Relaxed crystal structures

Ni2MnGe (Fm-3m), relaxed in PBE:
{"group": "Fm-3m", "cell": {"a": 5.806}, "sites": [["Ge", "4a", 0, 0, 0], ["Mn", "4b", 0.5, 0.5, 0.5], ["Ni", "8c", 0.25, 0.25, 0.25]]}
